Relaxed structures: amorphous SiO2/HfO2 with an oxide layer of 75% Y and 25% Be

Each slab has the added oxide between SiO2 below and HfO2 above. Learned potentials melted, quenched and relaxed it. DFT then relaxed only its middle, for up to 12 steps.

A slab (Be2Hf24O107Si24Y6), relaxed in r2SCAN:
163
Lattice="10.5 0 0 0 10.5 0 0 0 29" pbc="T T F"
O 7.487 4.775 5.302
O 4.785 4.361 5.411
O 6.222 2.207 5.574
O 9.976 4.324 5.736
O 2.153 3.563 5.771
O 9.567 6.902 5.767
Si 6.265 3.812 5.86
O 1.538 8.068 5.987
O 0.274 1.742 6.061
Si 8.825 5.439 6.065
O 6.051 10.086 6.134
O 8.296 1.01 6.228
O 9.984 9.557 6.156
Si 0.625 3.317 6.306
Si 3.409 4.463 6.294
O 2.889 5.972 6.316
O 4.306 8.141 6.391
Si 10.488 8.053 6.505
Si 9.77 0.587 6.649
Si 6.728 1.001 6.558
Si 2.859 7.511 6.756
Si 5.507 8.925 7.137
O 6.395 3.799 7.481
O 8.242 5.737 7.551
O 6.797 7.999 7.575
O 3.838 4.085 7.828
O 0.604 3.731 7.86
O 6.477 1.127 8.186
O 0.049 7.833 8.157
O 9.853 0.628 8.256
O 2.609 7.785 8.339
Si 7.15 6.618 8.368
Si 5.287 4.387 8.49
O 4.895 9.647 8.456
O 5.663 5.964 8.556
Si 1.281 8.149 9.152
Si 5.821 0.146 9.38
Si 0.82 3.458 9.417
Si 0.341 0.534 9.535
O 1.308 9.729 9.499
O 1.263 1.898 9.603
O 7.676 7.105 9.811
O 5.382 3.746 9.971
O 1.888 4.538 9.985
O 7.069 9.759 10.015
O 9.897 3.674 10.173
O 1.258 7.165 10.433
O 4.954 0.762 10.594
Si 7.147 8.336 10.785
O 9.946 0.404 10.863
Si 2.085 5.851 10.933
O 3.674 6.207 11
O 5.557 8.053 11.195
O 7.609 3.454 11.417
Si 6.105 3.997 11.372
Si 9.213 3.564 11.628
O 6.107 5.588 11.798
Si 4.917 6.748 11.853
O 8.019 8.168 12.107
Si 10.464 0.856 12.348
O 1.579 0.883 12.375
Y 3.682 0.961 12.378
O 1.646 5.494 12.408
O 9.868 2.382 12.492
O 9.52 4.91 12.494
O 5.231 3.292 12.581
Be 0.444 5.002 13.092
Y 8.218 6.527 13.405
O 4.597 7.045 13.436
O 9.76 10.43 13.462
Si 5.485 3.967 14.101
O 6.816 4.863 14.34
O 3.63 0.329 14.446
O 4.063 4.729 14.438
O 10.204 7.47 14.374
O 0.671 5.087 14.623
Be 0.964 6.637 14.689
Si 3.964 6.336 14.787
O 7.583 7.967 14.931
O 2.488 7.034 15.003
Hf 9.275 9.26 14.953
O 5.661 2.721 15.081
O 9.573 3.098 15.362
O 1.559 2.654 15.607
Si 0.47 3.866 15.678
Y 2.538 9.319 15.755
O 0.451 9.754 15.901
O 8.375 0.357 16.074
Y 3.769 2.039 16.056
Y 7.538 3.494 16.23
O 4.848 6.544 16.165
Y 0.007 1.281 16.684
Hf 7.103 7.256 16.742
O 8.274 5.587 16.909
O 2.549 0.545 17.074
O 0.48 4.506 17.168
O 3.433 3.732 17.396
O 8.63 8.423 17.4
O 5.812 1.379 17.48
O 6.052 9.028 17.497
Hf 7.346 0.098 17.781
O 9.06 2.899 17.803
O 6.003 4.014 17.875
O 2.461 8.631 17.932
Hf 4.498 5.433 18.161
O 9.384 0.246 18.546
Hf 9.551 5.078 18.508
O 6.275 6.608 18.506
O 2.387 5.598 18.598
O 0.993 1.746 18.916
Hf 2.475 0.15 18.997
O 10.415 6.928 19.047
Hf 2.287 3.491 19.064
Hf 5.605 2.567 19.181
Hf 9.473 8.758 19.206
O 3.67 1.785 19.276
Hf 2.085 7.381 19.378
Hf 5.603 8.299 19.37
O 7.352 1.484 19.509
Hf 9.27 2.16 19.564
O 4.086 7.006 19.556
O 7.536 9.242 19.749
O 0.436 4.148 19.821
O 4.228 4.201 19.831
O 8.151 4.227 19.77
O 0.84 9.434 19.821
O 4.127 9.671 19.823
O 2.387 2.991 21.443
O 5.889 2.988 21.441
O 9.384 2.99 21.44
O 2.391 8.241 21.447
O 5.884 8.24 21.441
O 9.386 8.239 21.444
O 2.386 0.269 21.639
O 5.884 0.268 21.64
O 9.386 0.266 21.637
O 2.387 5.519 21.637
O 5.887 5.517 21.635
O 9.387 5.518 21.638
Hf 0.636 4.406 21.925
Hf 4.136 4.405 21.924
Hf 7.636 4.405 21.924
Hf 0.636 9.656 21.928
Hf 4.135 9.654 21.929
Hf 7.634 9.655 21.925
Hf 2.386 1.742 23.027
Hf 5.886 1.742 23.028
Hf 9.385 1.743 23.025
Hf 2.388 6.99 23.029
Hf 5.887 6.991 23.026
Hf 9.387 6.991 23.029
O 7.636 0.596 23.45
O 0.633 3.038 23.399
O 4.137 3.037 23.399
O 7.636 3.039 23.402
O 7.637 5.846 23.45
O 0.635 8.287 23.403
O 4.139 8.286 23.405
O 7.634 8.288 23.4
O 0.635 0.597 23.452
O 4.134 0.595 23.454
O 0.637 5.846 23.452
O 4.138 5.844 23.45

A slab (Be2Hf24O107Si24Y6), relaxed in r2SCAN:
163
Lattice="10.5 0 0 0 10.5 0 0 0 29" pbc="T T F"
O 8.751 1.072 5.431
O 0.899 1.515 5.547
O 9.747 3.645 5.638
O 7.981 8.925 5.708
O 6.188 0.344 5.908
O 9.071 6.394 5.915
O 3.649 1.097 5.962
Si 9.928 2.061 6.018
Si 7.746 10.481 6.148
O 7.373 4.471 6.287
Si 8.949 4.845 6.42
Si 2.13 1.106 6.546
Si 8.864 7.868 6.59
O 10.311 8.581 6.669
Si 5.07 1.144 6.761
O 5.533 2.681 6.927
O 1.906 10.106 7.122
Si 6.373 3.944 7.437
O 9.815 1.931 7.647
O 2.064 2.247 7.679
O 8.029 0.079 7.753
O 5.334 5.141 7.778
Si 0.784 9.171 7.806
O 9.45 4.824 7.977
O 8.181 7.773 8.075
O 4.922 0.519 8.261
O 1.421 7.861 8.491
Si 9.256 0.728 8.586
O 7.304 3.575 8.731
O 10.433 10.126 8.818
O 3.167 4.187 8.928
Si 4.35 5.271 9.047
Si 2.384 2.801 9.143
O 3.718 6.763 9.126
Si 8.509 4.529 9.269
Si 2.335 7.346 9.721
Si 8.039 7.506 9.696
Si 4.671 0.991 9.765
O 7.951 5.912 9.841
O 3.236 1.694 9.944
O 8.765 1.162 10.049
O 1.078 3.049 10.014
O 5.751 2.016 10.41
O 5.17 4.93 10.379
O 6.628 7.981 10.4
O 9.242 3.881 10.528
O 2.705 8.703 10.529
O 1.633 6.298 10.729
O 9.205 8.104 10.681
O 4.743 10.188 10.679
Si 0.148 3.529 11.215
Si 8.833 1.246 11.655
O 0.588 9.509 11.775
O 10.227 2.102 12.041
Si 6.038 2.219 11.991
Si 4.888 4.984 11.965
Si 6.359 7.691 11.986
Si 2.048 8.894 11.985
Si 9.609 8.82 12.116
O 7.62 2.116 12.245
O 0.715 4.611 12.226
O 3.344 5.101 12.33
Si 4.615 10.118 12.268
O 8.761 10.257 12.302
Si 1.889 5.868 12.426
O 5.73 6.263 12.469
O 5.482 3.602 12.569
O 5.21 8.681 12.639
O 3.02 10.046 12.749
O 5.352 0.967 12.821
O 2.183 7.525 12.783
O 7.606 7.86 12.949
Be 0.213 1.716 13.571
O 9.93 8.219 13.583
O 1.686 1.725 13.864
Be 2.475 0.282 14.189
O 1.614 5.743 14.151
O 9.525 1.411 14.417
O 6.603 9.791 14.741
O 3.808 0.854 14.944
Y 6.348 7.569 14.95
O 8.776 4.786 15.028
Y 9.986 6.41 15.002
Y 8.787 9.886 14.953
O 1.51 10.033 15.218
O 4.941 5.829 15.34
Hf 5.725 0.863 15.54
O 6.228 2.844 15.572
Hf 2.279 2.245 15.734
Hf 2.819 5.92 15.751
Y 8.738 2.875 15.879
O 3.335 3.885 15.905
O 8.349 7.764 15.965
O 7.894 0.806 16.47
O 2.966 7.809 16.514
O 0.493 2.669 16.646
Hf 5.395 4.306 16.662
O 0.963 5.845 16.726
O 5.675 8.061 17.022
Hf 1.877 9.559 17.078
O 2.795 1.103 17.242
O 5.498 0.489 17.444
O 6.943 5.353 17.724
O 3.974 5.668 17.717
O 0.514 0.304 18.005
O 7.587 2.907 18.067
Y 7.487 7.601 18.116
O 0.639 8.161 18.086
O 4.587 3.265 18.317
Hf 4.219 7.673 18.282
Hf 7.388 0.911 18.454
Hf 0.539 2.343 18.634
O 3.38 9.486 18.629
O 9.801 4.238 18.667
Hf 0.598 6.039 18.68
O 8.144 9.558 18.656
Hf 4.019 0.916 18.868
O 1.703 4.154 18.869
Hf 7.958 4.473 19.171
Hf 3.5 4.588 19.315
O 9.194 6.671 19.435
Y 10.129 9.551 19.424
O 9.318 1.524 19.521
O 2.43 6.61 19.522
O 5.695 7.092 19.545
O 2.284 1.753 19.623
O 5.821 1.418 19.664
O 0.518 0.235 21.174
O 4.02 0.23 21.172
O 7.524 0.229 21.173
O 0.526 5.486 21.18
O 4.018 5.479 21.177
O 7.519 5.48 21.175
O 0.521 2.763 21.366
O 4.021 2.756 21.369
O 7.523 2.756 21.368
O 0.523 8.012 21.368
O 4.021 8.005 21.371
O 7.523 8.006 21.369
Hf 2.269 1.645 21.655
Hf 5.771 1.643 21.656
Hf 9.273 1.644 21.658
Hf 2.271 6.893 21.663
Hf 5.771 6.892 21.66
Hf 9.273 6.895 21.659
Hf 0.522 4.229 22.76
Hf 4.02 4.228 22.76
Hf 7.522 4.227 22.758
Hf 0.522 9.482 22.759
Hf 4.022 9.479 22.757
Hf 7.523 9.479 22.758
O 2.27 0.274 23.127
O 5.771 0.271 23.129
O 9.27 0.272 23.133
O 2.271 5.522 23.139
O 5.77 5.521 23.133
O 9.269 5.521 23.13
O 2.269 3.08 23.184
O 5.772 3.079 23.183
O 9.273 3.08 23.186
O 2.271 8.333 23.187
O 5.772 8.331 23.183
O 9.273 8.33 23.186

A slab (Be2Hf24O107Si24Y6), relaxed in r2SCAN:
163
Lattice="10.5 0 0 0 10.5 0 0 0 30" pbc="T T F"
O 8.5 3.417 5.415
O 6.526 1.433 5.934
Si 7.221 2.867 6.335
O 3.839 0.305 6.503
O 5.876 3.805 6.548
Si 9.366 3.855 6.805
Si 5.399 0.698 6.9
O 0.466 3.497 7.025
O 9.153 5.465 6.957
O 6.089 9.77 7.168
O 1.533 9.385 7.355
O 3.312 3.668 7.648
Si 2.679 0.043 7.651
O 8.234 2.994 7.687
O 7.688 7.738 7.745
O 1.906 1.447 7.883
Si 4.943 3.433 7.859
Si 1.785 3.06 7.95
O 5.182 1.82 8.09
Si 8.811 6.591 8.078
O 10.291 7.312 8.27
Si 6.584 8.789 8.335
Si 1.046 8.331 8.533
O 5.672 4.279 9.038
O 2.461 7.602 8.977
O 5.242 8.067 8.958
O 3.459 9.999 8.997
O 8.081 5.749 9.276
O 1.367 3.552 9.446
O 7.314 9.8 9.384
Si 3.756 8.474 9.529
O 0.505 9.265 9.747
Si 6.863 4.913 9.989
O 7.442 3.631 10.768
Si 1.078 2.945 10.931
Si 7.611 9.917 10.948
O 6.244 6.081 10.993
O 3.621 8.35 11.107
Si 0.053 8.953 11.277
O 8.971 9.117 11.25
O 7.642 0.945 11.458
O 2.346 2.224 11.524
O 10.231 3.127 11.611
O 6.509 8.93 11.667
Si 7.028 2.45 11.801
O 5.45 2.268 11.877
O 0.492 7.499 11.947
Si 6.481 7.247 12.095
O 0.598 10.007 12.41
Si 3.88 8.43 12.698
Y 3.821 1.518 12.869
O 5.12 7.42 13.029
O 7.679 7.204 13.102
O 4.161 9.924 13.149
O 7.528 2.972 13.271
Si 1.084 7.307 13.46
O 2.635 7.75 13.505
Si 10.424 9.918 13.903
O 8.883 10.161 14.028
O 1.025 5.836 14.167
Y 7.075 9.096 14.177
O 0.299 8.37 14.48
Si 7.092 3.745 14.597
O 0.712 0.477 14.848
O 5.513 3.93 14.9
O 7.833 5.157 14.859
O 3.042 1.778 14.997
O 6.34 0.359 15.227
Si 2.125 0.604 15.643
Si 1.605 5.268 15.598
O 3.234 5.129 15.684
O 8.015 7.829 15.741
O 7.754 2.748 15.812
Be 4.914 5.153 15.752
Si 7.376 6.333 15.906
O 5.764 6.465 15.947
O 2.977 9.793 15.886
O 1.039 3.846 16.14
Si 6.906 1.355 16.298
O 1.216 6.424 16.715
Y 3.381 3.021 16.785
Y 9.998 2.381 16.948
Y 9.854 7.724 16.986
Y 2.848 8.025 16.982
O 1.553 1.298 17.057
O 5.624 2.049 17.087
O 8.155 0.797 17.226
O 8.268 5.874 17.237
O 4.999 4.498 17.435
Be 6.076 3.423 17.636
O 1.078 9.033 17.704
O 6.982 3.711 18.841
O 10.109 3.822 18.812
O 3.025 6.557 18.847
O 9.276 8.86 18.778
Hf 1.529 0.114 18.911
O 10.141 1.083 18.883
O 3.299 1.305 18.888
O 2.877 3.973 18.918
O 3.361 9.223 18.884
O 10.108 6.447 18.971
O 6.452 9.219 19.038
Hf 8.249 0.059 19.22
Hf 8.295 5.351 19.223
O 6.475 6.314 19.157
O 6.548 1.17 19.259
Hf 1.286 5.353 19.302
Hf 4.695 5.397 19.279
Hf 4.892 0.107 19.485
Hf 10.138 2.613 20.506
Hf 3.095 2.663 20.517
Hf 6.551 7.893 20.525
Hf 3.015 7.99 20.516
Hf 9.985 7.978 20.474
O 1.403 1.575 20.601
Hf 6.692 2.654 20.584
O 8.441 1.549 20.74
O 1.326 6.815 20.727
O 8.325 6.807 20.726
O 1.26 9.383 20.702
O 4.848 4.122 20.831
O 4.699 6.885 20.757
O 4.801 1.601 20.916
O 1.255 4.141 20.945
O 8.355 4.099 20.957
O 4.758 9.377 21.046
O 8.309 9.366 21.01
O 3.056 2.995 22.631
O 6.553 2.999 22.634
O 10.059 3.003 22.629
O 3.058 8.247 22.622
O 6.557 8.251 22.626
O 10.057 8.252 22.63
O 3.059 0.274 22.824
O 6.559 0.278 22.819
O 10.059 0.279 22.816
O 3.057 5.521 22.818
O 6.559 5.525 22.821
O 10.056 5.529 22.827
Hf 1.304 4.41 23.113
Hf 4.807 4.406 23.112
Hf 8.308 4.413 23.114
Hf 1.308 9.661 23.108
Hf 4.809 9.66 23.108
Hf 8.309 9.662 23.109
Hf 3.058 1.744 24.215
Hf 6.559 1.744 24.214
Hf 10.059 1.746 24.211
Hf 3.058 6.994 24.206
Hf 6.558 6.997 24.209
Hf 10.058 6.999 24.215
O 1.306 0.596 24.637
O 4.811 0.597 24.636
O 8.309 0.596 24.637
O 1.304 3.038 24.587
O 4.803 3.039 24.591
O 8.31 3.038 24.585
O 1.31 5.848 24.638
O 4.808 5.848 24.632
O 8.306 5.849 24.643
O 1.31 8.29 24.581
O 4.807 8.289 24.58
O 8.307 8.291 24.582

A slab (Be2Hf24O107Si24Y6), relaxed in r2SCAN:
163
Lattice="10.5 0 0 0 10.5 0 0 0 29" pbc="T T F"
O 1.021 2.878 5.387
O 8.848 3.365 5.367
O 9.662 0.844 5.517
O 8.934 8.699 5.514
O 3.728 3.622 5.552
O 1.872 5.429 5.574
O 8.555 5.945 5.596
O 6.349 4.383 5.849
O 5.6 1.878 5.855
Si 10.038 2.383 5.907
Si 2.183 3.877 5.982
Si 7.954 4.515 6.113
O 3.03 7.819 6.201
Si 8.817 10.15 6.249
Si 5.149 3.364 6.301
Si 9.135 7.288 6.316
O 4.617 9.996 6.369
O 7.244 10.468 6.366
Si 1.817 6.752 6.529
O 0.26 7.228 6.493
Si 5.798 0.552 6.745
Si 4.233 8.568 7.036
O 5.679 7.827 7.231
O 10.024 2.492 7.535
O 2.139 3.711 7.603
O 8.171 4.303 7.728
O 8.223 7.359 7.675
O 9.385 9.998 7.75
O 4.959 3.397 7.928
O 2.187 6.271 8.04
O 5.723 0.973 8.328
Si 6.803 7.678 8.4
Si 9.48 3.697 8.476
O 3.749 8.803 8.55
O 1.15 9.013 8.548
O 0.044 4.913 8.579
Si 1.66 4.864 8.636
Si 10.202 9.527 9.031
Si 5.468 2.41 9.075
O 6.375 6.165 9.07
Si 2.526 9.448 9.317
O 2.803 0.513 9.425
O 6.886 8.647 9.647
O 6.694 3.289 9.653
O 0.016 0.43 9.833
O 9.551 2.923 9.931
Si 6.572 4.891 10.065
O 9.376 8.701 10.127
O 1.932 5.137 10.221
O 4.404 2.27 10.271
O 1.628 2.478 10.458
Si 2.975 1.583 10.639
Si 0.081 1.84 10.64
O 8.033 5.087 10.734
O 2.652 8.923 10.813
Si 7.94 8.675 10.932
O 5.309 4.801 11.099
Si 1.439 5.572 11.7
O 4.206 6.933 11.82
O 7.182 9.756 11.829
O 8.285 7.374 11.878
O 10.336 5.361 12.03
Si 8.687 5.793 12.014
Si 2.994 7.984 12.043
O 3.2 1.081 12.174
O 10.48 1.6 12.216
O 1.622 7.122 12.204
Si 4.373 5.369 12.27
O 2.744 4.853 12.505
Y 5.35 10.383 12.759
O 3.558 8.942 13.216
O 8.084 5.284 13.406
O 4.954 5.06 13.719
Y 1.491 1.467 13.766
O 0.938 3.403 14.398
O 6.353 0.076 14.507
O 1.345 9.733 14.512
Be 2.806 9.309 14.554
Y 9.762 4.631 14.758
Y 2.671 4.771 14.919
O 0.884 6.198 14.934
Y 6.46 5.711 15.225
Y 10.477 8.119 15.178
O 3.246 2.618 15.331
O 6.209 8.048 15.296
Si 6.949 9.516 15.559
O 4.036 6.547 15.726
O 3.772 9.333 15.704
O 8.585 9.324 15.67
O 8.646 6.379 15.808
O 8.248 3.531 15.911
Be 4.68 8.013 15.864
O 6.768 10.08 17.118
O 2.023 0.825 17.233
O 5.399 4.848 17.225
Hf 3.268 2.449 17.255
O 2.65 4.531 17.305
O 10.363 4.53 17.386
O 10.247 8.103 17.424
O 4.606 0.994 17.532
O 2.392 7.925 17.525
O 9.647 1.008 17.608
O 4.895 8.063 17.56
Hf 8.884 2.983 17.654
Hf 9.103 6.245 17.721
Hf 3.419 9.748 17.693
Hf 3.73 6.27 17.754
Hf 8.726 9.632 17.858
O 7.795 7.678 18.227
O 7.168 2.468 18.52
O 7.972 4.82 18.525
Hf 6.01 0.93 18.98
Hf 0.796 0.985 18.956
O 2.052 2.66 18.988
Hf 6.107 4.315 18.993
Hf 1.145 4.473 19.002
Hf 1.076 7.983 19.054
Hf 6.141 8.225 19.109
O 2.054 9.805 19.245
O 2.263 6.178 19.283
O 5.123 6.248 19.44
O 7.374 9.926 19.433
O 4.844 2.768 19.473
O 10.098 2.824 19.469
O 10.228 6.298 19.467
O 10.074 9.694 19.47
O 4.743 9.758 19.473
O 0.766 1.014 21.135
O 0.767 4.509 21.139
O 0.767 8.014 21.137
O 6.019 1.016 21.155
O 6.017 4.515 21.154
O 6.02 8.011 21.153
O 3.491 1.013 21.342
O 8.738 1.01 21.338
O 3.493 4.509 21.344
O 8.738 4.511 21.332
O 3.494 8.014 21.343
O 8.739 8.01 21.329
Hf 4.609 2.76 21.64
Hf 9.856 2.761 21.617
Hf 4.61 6.262 21.637
Hf 9.857 6.26 21.617
Hf 4.608 9.763 21.636
Hf 9.855 9.76 21.616
Hf 2.015 1.01 22.725
Hf 7.274 1.009 22.736
Hf 2.019 4.508 22.727
Hf 7.274 4.51 22.733
Hf 2.018 8.011 22.724
Hf 7.276 8.008 22.732
O 0.724 2.76 23.092
O 5.98 2.764 23.113
O 8.422 2.761 23.15
O 0.725 6.261 23.091
O 5.979 6.262 23.113
O 8.423 6.26 23.148
O 0.723 9.766 23.09
O 5.979 9.763 23.108
O 3.166 2.758 23.161
O 3.165 6.261 23.154
O 3.164 9.761 23.157
O 8.422 9.755 23.15

A slab (Be2Hf24O107Si24Y6), relaxed in r2SCAN:
163
Lattice="10.5 0 0 0 10.5 0 0 0 29" pbc="T T F"
O 0.058 4.29 5.189
O 0.013 8.662 5.181
O 9.067 2.102 5.298
O 8.322 10.027 5.26
O 1.52 6.485 5.432
O 8.272 7.332 5.455
O 2.578 8.879 5.521
O 6.614 1.457 5.579
O 2.605 4.09 5.554
O 8.034 4.657 5.652
Si 9.034 8.709 5.831
Si 8.101 0.973 5.934
Si 9.26 3.594 5.858
Si 1.323 4.971 5.929
Si 1.286 8.006 5.91
O 4.821 10.1 5.944
O 4.25 2.17 6.038
O 4.728 7.453 6.075
Si 5.319 1.043 6.434
O 4.949 4.838 6.377
Si 3.943 8.838 6.371
Si 3.852 3.66 6.467
Si 8.076 6.075 6.458
Si 5.199 6.271 7.081
O 6.773 6.34 7.342
O 9.481 3.463 7.475
O 9.29 6.03 7.54
O 1.049 8.034 7.522
O 9.126 8.83 7.455
O 8.233 0.871 7.557
O 1.112 4.947 7.557
O 5.707 0.946 8.025
O 3.523 3.583 8.027
O 3.565 8.89 7.95
Si 10.117 4.784 8.179
O 0.471 10.205 8.335
O 4.507 6.543 8.529
Si 10.39 8.672 8.458
Si 7.152 0.854 8.776
O 1.491 1.993 8.804
Si 4.053 7.943 9.158
Si 2.694 2.98 9.309
Si 0.687 0.747 9.497
O 7.517 2.27 9.574
O 10.08 5.077 9.722
O 5.296 8.606 9.919
O 7.269 10.173 9.852
O 9.699 1.038 10.078
O 10.36 8.348 10.07
O 3.727 2.103 10.177
O 2.93 7.578 10.241
O 1.884 3.981 10.343
Si 8.697 2.128 10.704
Si 6.102 9.638 10.842
O 1.332 10.433 10.789
Si 0.403 4.38 10.927
O 9.833 3.187 11.263
O 5.199 0.33 11.411
Si 0.527 9.139 11.412
Si 4.257 1.649 11.647
Si 2.985 7.41 11.845
O 7.886 1.879 12.061
O 6.791 8.792 12.079
O 0.412 5.328 12.185
O 6.541 6.163 12.229
O 5.122 2.893 12.257
O 1.6 8.198 12.258
O 2.959 5.946 12.488
O 4.372 8.025 12.452
O 9.896 9.517 12.536
Si 5.901 7.527 12.734
O 3.167 1.462 12.798
Y 6.726 4.072 12.848
Y 9.125 1.159 13.701
Hf 1.484 5.707 13.831
Y 8.721 8.163 13.905
Y 3.616 3.143 14.107
O 6.218 7.686 14.338
O 7.98 3.131 14.408
O 1.554 3.87 14.376
O 5.336 4.587 14.506
O 10.345 6.633 14.479
O 7.992 10.129 14.69
O 3.184 6.271 15.351
Y 5.815 9.746 15.519
O 10.16 1.035 15.578
O 7.681 5.616 15.71
Si 8.019 3.969 15.803
Hf 5.192 6.119 15.825
O 3.093 2.438 16.043
O 3.685 10.005 16
O 9.61 4.134 16.134
O 9.216 8.175 16.077
Y 0.876 2.749 16.384
Hf 9.644 6.201 16.385
Be 2.374 6.562 16.659
Hf 9.045 10.148 16.717
O 5.644 1.084 16.816
O 5.2 8.002 16.823
O 7.145 3.349 16.959
O 1.202 5.584 17.02
Be 3.763 8.785 17.017
O 7.187 9.626 17.235
Hf 3.603 1.062 17.342
O 2.555 7.844 17.459
O 4.802 5.295 17.591
O 1.562 1.177 17.81
O 8.764 1.293 17.989
Hf 6.741 1.933 18.284
O 9.534 6.089 18.383
O 9.828 9.473 18.484
O 4.078 9.598 18.465
O 4.585 2.465 18.692
O 0.203 3.244 18.676
Hf 6.114 9.014 18.785
Hf 0.752 5.09 19.009
Hf 0.002 1.087 19.2
O 7.395 7.622 19.215
Hf 4.65 4.378 19.28
Hf 2.575 8.464 19.422
O 6.662 0.233 19.636
Hf 9.337 7.798 19.575
O 6.65 3.62 19.655
O 2.658 4.199 19.746
O 0.823 7.197 19.848
O 1.431 10.137 19.839
O 3.262 6.845 20.288
O 9 1.182 20.801
O 0.919 1.816 20.991
O 3.757 9.411 21.031
O 0.569 4.957 21.126
O 8.857 6.101 21.228
O 5.441 5.316 21.344
O 9.03 8.932 21.284
O 6.345 8.69 21.426
Hf 2.234 0.139 21.625
Hf 1.948 3.484 21.59
Hf 6.932 3.797 21.611
Hf 7.374 0.035 21.693
O 6.238 1.875 21.766
Hf 1.84 6.746 21.847
O 1.382 8.715 21.962
O 3.261 2.035 22.117
Hf 7.512 7.219 22.373
Hf 9.932 1.72 22.536
O 2.876 4.941 22.596
O 8.566 3.215 22.657
Hf 9.721 5.028 22.753
Hf 4.72 8.855 22.828
Hf 10.105 8.999 22.994
O 0.753 0.271 23.146
O 7.442 5.291 23.059
O 3.424 7.269 23.055
O 8.754 0.177 23.201
Hf 4.847 1.626 23.199
O 0.528 3.409 23.178
Hf 4.73 5.528 23.159
O 0.304 6.688 23.239
O 6.038 10.436 23.319
O 3.525 10.418 23.358
O 5.809 7.241 23.592
O 5.178 3.576 23.674
O 8.571 7.977 23.766

A slab (Be2Hf24O107Si24Y6), relaxed in r2SCAN:
163
Lattice="10.5 0 0 0 10.5 0 0 0 28" pbc="T T F"
O 4.976 3.59 5.081
O 7.311 4.863 5.133
O 5.118 6.359 5.141
O 6.064 8.851 5.193
O 5.819 0.955 5.282
O 8.28 0.032 5.414
O 8.697 2.614 5.387
O 0.345 1.408 5.46
O 3.318 1.573 5.559
Si 5.746 4.946 5.597
Si 4.845 2.131 5.833
O 3.46 8.271 5.796
Si 6.719 10.214 5.818
Si 8.514 4.124 5.945
O 9.864 5.05 5.89
Si 5.002 7.804 5.871
Si 9.296 1.217 5.963
Si 1.825 1.175 6.137
O 1.703 10.051 6.143
O 1.164 7.209 6.348
Si 2.095 8.552 6.623
Si 0.31 5.913 6.922
O 5.679 4.941 7.23
O 5.481 2.404 7.343
O 1.847 2.175 7.425
O 7.958 3.794 7.441
O 5.318 7.782 7.471
O 6.62 9.999 7.455
O 9.252 0.925 7.593
O 1.253 4.799 7.655
Si 6.4 3.652 7.914
O 9.771 6.56 7.948
O 2.117 8.838 8.222
Si 1.799 3.466 8.404
Si 5.643 9.071 8.404
O 8.858 8.914 8.622
O 4.357 10.012 8.722
Si 8.889 0.023 8.838
O 3.263 3.36 9.125
Si 9.465 7.503 9.215
Si 2.919 9.702 9.369
O 6.389 3.715 9.515
O 0.742 3.118 9.57
O 7.65 0.482 9.796
O 2.474 0.743 9.777
O 6.382 8.725 9.799
O 10.187 0.147 9.853
Si 3.34 2.111 10.2
O 8.545 6.677 10.246
O 0.19 8.056 10.175
O 4.888 1.837 10.475
O 2.994 8.861 10.734
Si 7.181 9.773 10.815
Si 5.753 3.16 10.899
Si 10.193 9.39 10.964
Y 0.577 1.802 11.198
O 8.482 4.399 11.377
O 8.631 9.167 11.38
O 2.637 2.495 11.615
O 4.791 4.26 11.618
Si 8.601 5.976 11.715
Be 4.003 5.599 11.883
O 6.812 2.575 11.962
O 4.368 7.109 12.122
O 6.321 9.908 12.122
O 0.59 10.071 12.072
Si 3.2 8.263 12.226
O 2.631 5.133 12.329
O 9.422 2.242 12.516
Si 8.162 3.274 12.495
Be 3.244 3.692 12.512
O 9.866 6.131 12.73
O 7.368 6.413 12.684
O 1.856 7.809 12.955
Y 6.171 8.111 13.234
O 3.804 9.381 13.29
Y 1.267 5.852 13.825
O 3.402 3.371 14.028
O 8.083 3.799 14.024
Y 0.783 9.473 14.174
O 1.275 1.213 14.313
O 9.217 10.467 14.612
Y 8.646 5.901 14.748
Y 9.799 2.23 14.761
O 7.819 8.124 14.822
O 0.047 4.396 15.034
Si 3.902 9.421 14.97
O 0.125 7.484 15.082
O 4.41 0.466 15.248
Hf 2.897 1.99 15.177
O 4.984 8.188 15.167
Si 8.375 9.463 15.539
O 2.455 9.225 15.657
O 7.187 10.105 16.451
O 1.713 2.791 16.608
O 6.782 5.813 16.675
O 9.429 9.127 16.792
O 4.218 2.488 16.887
O 6.729 2.514 16.922
O 9.433 2.648 16.868
O 4.256 5.838 16.921
O 1.511 5.884 16.876
O 9.418 5.923 16.933
Hf 0.249 7.504 17.111
Hf 5.441 7.509 17.134
Hf 5.566 0.818 17.21
Hf 0.31 4.189 17.179
Hf 5.591 4.183 17.327
O 4.644 9.428 17.306
O 1.905 0.618 18.209
O 7.055 7.823 18.318
O 1.832 7.899 18.337
Hf 2.798 2.414 18.44
Hf 8.216 2.432 18.437
Hf 2.882 5.911 18.429
Hf 8.107 5.987 18.467
Hf 3.002 9.543 18.479
Hf 8.265 9.628 18.485
O 6.951 0.678 18.706
O 1.728 4.167 18.738
O 6.984 4.263 18.749
O 9.455 0.715 18.926
O 4.324 0.855 18.916
O 4.279 4.193 18.895
O 9.516 4.234 18.897
O 4.319 7.511 18.892
O 9.56 7.653 18.901
O 3.124 2.459 20.567
O 8.375 2.455 20.566
O 3.126 5.952 20.561
O 8.373 5.957 20.561
O 3.124 9.469 20.559
O 8.372 9.467 20.558
O 0.399 2.457 20.765
O 5.649 2.454 20.755
O 0.396 5.954 20.759
O 5.648 5.95 20.762
O 0.397 9.459 20.755
O 5.646 9.454 20.759
Hf 4.53 0.705 21.047
Hf 9.781 0.707 21.05
Hf 4.537 7.702 21.049
Hf 9.784 7.707 21.046
Hf 4.531 4.201 21.052
Hf 9.783 4.204 21.053
Hf 7.114 2.452 22.148
Hf 1.869 5.954 22.144
Hf 7.119 5.951 22.147
Hf 1.868 9.459 22.143
Hf 7.119 9.456 22.144
Hf 1.867 2.456 22.153
O 3.157 0.707 22.521
O 8.406 0.704 22.522
O 3.159 4.206 22.525
O 8.406 4.206 22.521
O 3.16 7.708 22.514
O 8.411 7.708 22.515
O 0.715 0.704 22.576
O 5.963 0.705 22.573
O 0.718 4.208 22.579
O 5.967 4.2 22.577
O 0.722 7.707 22.567
O 5.972 7.702 22.573
